Relaxed structures from a DFT study of Ge (Fd-3m); under a constant hydrostatic tension of 2 GPa, in tension along [100]

They can include metastable forms, forms that only their symmetry keeps from distorting, and reference structures, such as a clean host or a free molecule. Many lattices were held, and may come from another functional.

The crystal (Ge), relaxed in r2SCAN with its tensile strain held at 1% and its other strains free, under a hydrostatic tension of 2 GPa:
{"group": "I4_1/amd", "origin": 2, "cell": {"a": 4.048, "c": 5.796}, "sites": [["Ge", "4b", 0, 0.25, 0.375]]}

The crystal (Ge), relaxed in r2SCAN with its tensile strain held at 2.5% and its other strains free, under a hydrostatic tension of 2 GPa:
{"group": "I4_1/amd", "origin": 2, "cell": {"a": 4.036, "c": 5.882}, "sites": [["Ge", "4b", 0, 0.25, 0.375]]}

The crystal (Ge), relaxed in r2SCAN with its tensile strain held at 5% and its other strains free, under a hydrostatic tension of 2 GPa:
{"group": "I4_1/amd", "origin": 2, "cell": {"a": 4.017, "c": 6.026}, "sites": [["Ge", "4b", 0, 0.25, 0.375]]}

The crystal (Ge), relaxed in r2SCAN with its tensile strain held at 7.5% and its other strains free, under a hydrostatic tension of 2 GPa:
{"group": "I4_1/amd", "origin": 2, "cell": {"a": 4.002, "c": 6.169}, "sites": [["Ge", "4b", 0, 0.25, 0.375]]}

The crystal (Ge), relaxed in r2SCAN with its tensile strain held at 10% and its other strains free, under a hydrostatic tension of 2 GPa:
{"group": "I4_1/amd", "origin": 2, "cell": {"a": 3.992, "c": 6.313}, "sites": [["Ge", "4b", 0, 0.25, 0.375]]}

The crystal (Ge), relaxed in r2SCAN with its tensile strain held at 12.5% and its other strains free, under a hydrostatic tension of 2 GPa:
{"group": "I4_1/amd", "origin": 2, "cell": {"a": 3.982, "c": 6.456}, "sites": [["Ge", "4b", 0, 0.25, 0.375]]}

The crystal (Ge), relaxed in r2SCAN with its tensile strain held at 15% and its other strains free, under a hydrostatic tension of 2 GPa:
{"group": "I4_1/amd", "origin": 2, "cell": {"a": 3.974, "c": 6.6}, "sites": [["Ge", "4b", 0, 0.25, 0.375]]}

The crystal (Ge), relaxed in r2SCAN with its tensile strain held at 17.5% and its other strains free, under a hydrostatic tension of 2 GPa:
{"group": "I4_1/amd", "origin": 2, "cell": {"a": 3.964, "c": 6.743}, "sites": [["Ge", "4b", 0, 0.25, 0.375]]}

The crystal (Ge), relaxed in r2SCAN with its tensile strain held at 20% and its other strains free, under a hydrostatic tension of 2 GPa:
{"group": "I4_1/amd", "origin": 2, "cell": {"a": 3.955, "c": 6.887}, "sites": [["Ge", "4b", 0, 0.25, 0.375]]}

The crystal (Ge), relaxed in r2SCAN with its tensile strain held at 22.5% and its other strains free, under a hydrostatic tension of 2 GPa:
{"group": "I4_1/amd", "origin": 2, "cell": {"a": 3.946, "c": 7.03}, "sites": [["Ge", "4b", 0, 0.25, 0.375]]}

The crystal (Ge), relaxed in r2SCAN with its tensile strain held at 25% and its other strains free, under a hydrostatic tension of 2 GPa:
{"group": "I4_1/amd", "origin": 2, "cell": {"a": 3.94, "c": 7.174}, "sites": [["Ge", "4b", 0, 0.25, 0.375]]}

The crystal (Ge), relaxed in r2SCAN with its tensile strain held at 30% and its other strains free, under a hydrostatic tension of 2 GPa:
{"group": "I4_1/amd", "origin": 2, "cell": {"a": 3.896, "c": 7.461}, "sites": [["Ge", "4b", 0, 0.25, 0.375]]}

The crystal (Ge), relaxed in r2SCAN with its tensile strain held at 32.5% and its other strains free, under a hydrostatic tension of 2 GPa:
{"group": "I4_1/amd", "origin": 2, "cell": {"a": 3.854, "c": 7.604}, "sites": [["Ge", "4b", 0, 0.25, 0.375]]}

The crystal (Ge), relaxed in r2SCAN with its tensile strain held at 27.5% and its other strains free, under a hydrostatic tension of 2 GPa:
{"group": "I4_1/amd", "origin": 2, "cell": {"a": 3.922, "c": 7.317}, "sites": [["Ge", "4b", 0, 0.25, 0.375]]}

The crystal (Ge), relaxed in PBEsol with its tensile strain held at 1% and its other strains free, under a hydrostatic tension of 2 GPa:
{"group": "I4_1/amd", "origin": 2, "cell": {"a": 4.046, "c": 5.795}, "sites": [["Ge", "4b", 0, 0.25, 0.375]]}

The crystal (Ge), relaxed in PBEsol with its tensile strain held at 2.5% and its other strains free, under a hydrostatic tension of 2 GPa:
{"group": "I4_1/amd", "origin": 2, "cell": {"a": 4.032, "c": 5.881}, "sites": [["Ge", "4b", 0, 0.25, 0.375]]}

The crystal (Ge), relaxed in PBEsol with its tensile strain held at 5% and its other strains free, under a hydrostatic tension of 2 GPa:
{"group": "I4_1/amd", "origin": 2, "cell": {"a": 4.013, "c": 6.024}, "sites": [["Ge", "4b", 0, 0.25, 0.375]]}

The crystal (Ge), relaxed in PBEsol with its tensile strain held at 7.5% and its other strains free, under a hydrostatic tension of 2 GPa:
{"group": "I4_1/amd", "origin": 2, "cell": {"a": 3.997, "c": 6.168}, "sites": [["Ge", "4b", 0, 0.25, 0.375]]}

The crystal (Ge), relaxed in PBEsol with its tensile strain held at 10% and its other strains free, under a hydrostatic tension of 2 GPa:
{"group": "I4_1/amd", "origin": 2, "cell": {"a": 3.982, "c": 6.311}, "sites": [["Ge", "4b", 0, 0.25, 0.375]]}

The crystal (Ge), relaxed in PBEsol with its tensile strain held at 12.5% and its other strains free, under a hydrostatic tension of 2 GPa:
{"group": "I4_1/amd", "origin": 2, "cell": {"a": 3.97, "c": 6.454}, "sites": [["Ge", "4b", 0, 0.25, 0.375]]}

The crystal (Ge), relaxed in PBEsol with its tensile strain held at 15% and its other strains free, under a hydrostatic tension of 2 GPa:
{"group": "I4_1/amd", "origin": 2, "cell": {"a": 3.956, "c": 6.598}, "sites": [["Ge", "4b", 0, 0.25, 0.375]]}

The crystal (Ge), relaxed in PBEsol with its tensile strain held at 17.5% and its other strains free, under a hydrostatic tension of 2 GPa:
{"group": "I4_1/amd", "origin": 2, "cell": {"a": 3.944, "c": 6.741}, "sites": [["Ge", "4b", 0, 0.25, 0.375]]}

The crystal (Ge), relaxed in PBEsol with its tensile strain held at 20% and its other strains free, under a hydrostatic tension of 2 GPa:
{"group": "I4_1/amd", "origin": 2, "cell": {"a": 3.931, "c": 6.885}, "sites": [["Ge", "4b", 0, 0.25, 0.375]]}

The crystal (Ge), relaxed in PBEsol with its tensile strain held at 22.5% and its other strains free, under a hydrostatic tension of 2 GPa:
{"group": "I4_1/amd", "origin": 2, "cell": {"a": 3.92, "c": 7.028}, "sites": [["Ge", "4b", 0, 0.25, 0.375]]}

The crystal (Ge), relaxed in PBEsol with its tensile strain held at 27.5% and its other strains free, under a hydrostatic tension of 2 GPa:
{"group": "I4_1/amd", "origin": 2, "cell": {"a": 3.858, "c": 7.315}, "sites": [["Ge", "4b", 0, 0.25, 0.375]]}

The crystal (Ge), relaxed in PBEsol with its tensile strain held at 25% and its other strains free, under a hydrostatic tension of 2 GPa:
{"group": "I4_1/amd", "origin": 2, "cell": {"a": 3.894, "c": 7.172}, "sites": [["Ge", "4b", 0, 0.25, 0.375]]}

The crystal (Ge), relaxed in RPBE with its tensile strain held at 1% and its other strains free, under a hydrostatic tension of 2 GPa:
{"group": "I4_1/amd", "origin": 2, "cell": {"a": 4.161, "c": 5.958}, "sites": [["Ge", "4b", 0, 0.25, 0.375]]}

The crystal (Ge), relaxed in RPBE with its tensile strain held at 2.5% and its other strains free, under a hydrostatic tension of 2 GPa:
{"group": "I4_1/amd", "origin": 2, "cell": {"a": 4.15, "c": 6.046}, "sites": [["Ge", "4b", 0, 0.25, 0.375]]}

The crystal (Ge), relaxed in RPBE with its tensile strain held at 5% and its other strains free, under a hydrostatic tension of 2 GPa:
{"group": "I4_1/amd", "origin": 2, "cell": {"a": 4.133, "c": 6.194}, "sites": [["Ge", "4b", 0, 0.25, 0.375]]}

The crystal (Ge), relaxed in RPBE with its tensile strain held at 7.5% and its other strains free, under a hydrostatic tension of 2 GPa:
{"group": "I4_1/amd", "origin": 2, "cell": {"a": 4.12, "c": 6.341}, "sites": [["Ge", "4b", 0, 0.25, 0.375]]}

The crystal (Ge), relaxed in RPBE with its tensile strain held at 10% and its other strains free, under a hydrostatic tension of 2 GPa:
{"group": "I4_1/amd", "origin": 2, "cell": {"a": 4.109, "c": 6.489}, "sites": [["Ge", "4b", 0, 0.25, 0.375]]}

The crystal (Ge), relaxed in RPBE with its tensile strain held at 12.5% and its other strains free, under a hydrostatic tension of 2 GPa:
{"group": "I4_1/amd", "origin": 2, "cell": {"a": 4.101, "c": 6.636}, "sites": [["Ge", "4b", 0, 0.25, 0.375]]}

The crystal (Ge), relaxed in RPBE with its tensile strain held at 15% and its other strains free, under a hydrostatic tension of 2 GPa:
{"group": "I4_1/amd", "origin": 2, "cell": {"a": 4.093, "c": 6.784}, "sites": [["Ge", "4b", 0, 0.25, 0.375]]}

The crystal (Ge), relaxed in RPBE with its tensile strain held at 17.5% and its other strains free, under a hydrostatic tension of 2 GPa:
{"group": "I4_1/amd", "origin": 2, "cell": {"a": 4.084, "c": 6.931}, "sites": [["Ge", "4b", 0, 0.25, 0.375]]}

The crystal (Ge), relaxed in RPBE with its tensile strain held at 20% and its other strains free, under a hydrostatic tension of 2 GPa:
{"group": "I4_1/amd", "origin": 2, "cell": {"a": 4.077, "c": 7.079}, "sites": [["Ge", "4b", 0, 0.25, 0.375]]}

The crystal (Ge), relaxed in RPBE with its tensile strain held at 22.5% and its other strains free, under a hydrostatic tension of 2 GPa:
{"group": "I4_1/amd", "origin": 2, "cell": {"a": 4.069, "c": 7.226}, "sites": [["Ge", "4b", 0, 0.25, 0.375]]}

The crystal (Ge), relaxed in RPBE with its tensile strain held at 25% and its other strains free, under a hydrostatic tension of 2 GPa:
{"group": "I4_1/amd", "origin": 2, "cell": {"a": 4.059, "c": 7.374}, "sites": [["Ge", "4b", 0, 0.25, 0.375]]}

The crystal (Ge), relaxed in RPBE with its tensile strain held at 30% and its other strains free, under a hydrostatic tension of 2 GPa:
{"group": "I4_1/amd", "origin": 2, "cell": {"a": 4.014, "c": 7.669}, "sites": [["Ge", "4b", 0, 0.25, 0.375]]}

The crystal (Ge), relaxed in RPBE with its tensile strain held at 32.5% and its other strains free, under a hydrostatic tension of 2 GPa:
{"group": "I4_1/amd", "origin": 2, "cell": {"a": 3.96, "c": 7.816}, "sites": [["Ge", "4b", 0, 0.25, 0.375]]}

The crystal (Ge), relaxed in RPBE with its tensile strain held at 27.5% and its other strains free, under a hydrostatic tension of 2 GPa:
{"group": "I4_1/amd", "origin": 2, "cell": {"a": 4.036, "c": 7.521}, "sites": [["Ge", "4b", 0, 0.25, 0.375]]}
